Relaxed surfaces of DyHCl2 (P21/m)

Miller indices refer to the conventional cell with roughly a = 7.4 Å, b = 3.8 Å, c = 5.9 Å, beta = 96.8°. A slab's termination, or an adsorbate's site, needn't be the most stable one. Unless it was free, the lattice is the bulk crystal's, which may come from another functional.

A (001) slab (12 Cl, 6 Dy and 6 H atoms), relaxed in r2SCAN+rVV10:
24
Lattice="3.6305 0 0 0 7.2439 0 0 0 31.6686" pbc="T T F"
Cl 2.723 6.431 7.604
Cl 0.908 3.532 8.323
H 0.908 0.974 9.144
Dy 0.908 6.144 9.543
Dy 2.723 2.051 9.769
H 2.723 7.22 10.207
Cl 2.723 4.645 10.957
Cl 0.908 1.825 11.708
Cl 2.723 6.858 13.803
Cl 0.908 4.029 14.515
H 0.908 1.444 15.291
Dy 0.908 6.617 15.746
Dy 2.723 2.527 15.923
H 2.723 0.456 16.378
Cl 2.723 5.116 17.154
Cl 0.908 2.286 17.865
Cl 2.723 0.076 19.96
Cl 0.908 4.499 20.711
H 0.908 1.924 21.462
Dy 0.908 7.093 21.9
Dy 2.723 3 22.126
H 2.723 0.927 22.525
Cl 2.723 5.613 23.345
Cl 0.908 2.714 24.064

A (101) slab (12 Cl, 6 Dy and 6 H atoms), relaxed in r2SCAN+rVV10:
24
Lattice="3.6305 0 0 0 9.8627 0 0 0 30.2615" pbc="T T F"
Cl 0.908 9.1 7.738
Dy 2.723 9.421 9.657
Cl 2.723 6.478 10.026
Cl 0.908 1.395 10.434
H 0.908 8.594 10.411
H 2.723 8.553 11.739
Dy 0.908 7.238 11.878
Cl 0.908 4.438 12.265
Cl 2.723 6.794 13.879
Cl 2.723 0.558 14.167
Dy 2.723 4.016 14.286
H 0.908 2.813 14.398
H 2.723 2.622 15.864
Dy 0.908 1.418 15.975
Cl 0.908 4.876 16.095
Cl 0.908 8.503 16.382
Cl 2.723 0.997 17.997
Dy 2.723 8.059 18.384
H 0.908 6.744 18.523
Cl 2.723 4.04 19.827
H 2.723 6.704 19.85
Cl 0.908 8.819 20.235
Dy 0.908 5.876 20.605
Cl 2.723 6.197 22.523

A (10-2) slab (16 Cl, 8 Dy and 8 H atoms), relaxed in r2SCAN+rVV10 with the first 16 atoms held:
32
Lattice="3.6305 0 0 0 15.2985 0 0 0 28.8408" pbc="T T F"
Dy 0.908 3.196 12.258
Cl 0.908 13.679 12.45
H 0.908 5.278 12.664
Cl 2.723 1.255 12.941
Cl 0.908 7.958 12.993
H 2.723 3.935 13.27
Cl 2.723 10.833 13.484
Dy 2.723 6.017 13.676
Dy 0.908 9.831 15.165
Cl 0.908 5.015 15.357
H 0.908 11.913 15.571
Cl 2.723 7.89 15.848
Cl 0.908 14.593 15.9
H 2.723 10.57 16.177
Cl 2.723 2.169 16.391
Dy 2.723 12.652 16.583
Cl 2.723 12.311 7.625
Dy 0.908 11.76 9.507
H 0.908 13.921 9.71
Cl 2.723 9.87 10.022
Cl 0.908 1.311 10.077
H 2.723 12.626 10.395
Cl 2.723 4.211 10.58
Dy 2.723 14.682 10.783
Dy 0.908 1.166 18.057
Cl 0.908 11.637 18.261
H 0.908 3.222 18.446
Cl 0.908 5.978 18.819
Cl 2.723 14.537 18.764
H 2.723 1.927 19.131
Dy 2.723 4.088 19.333
Cl 0.908 3.537 21.215
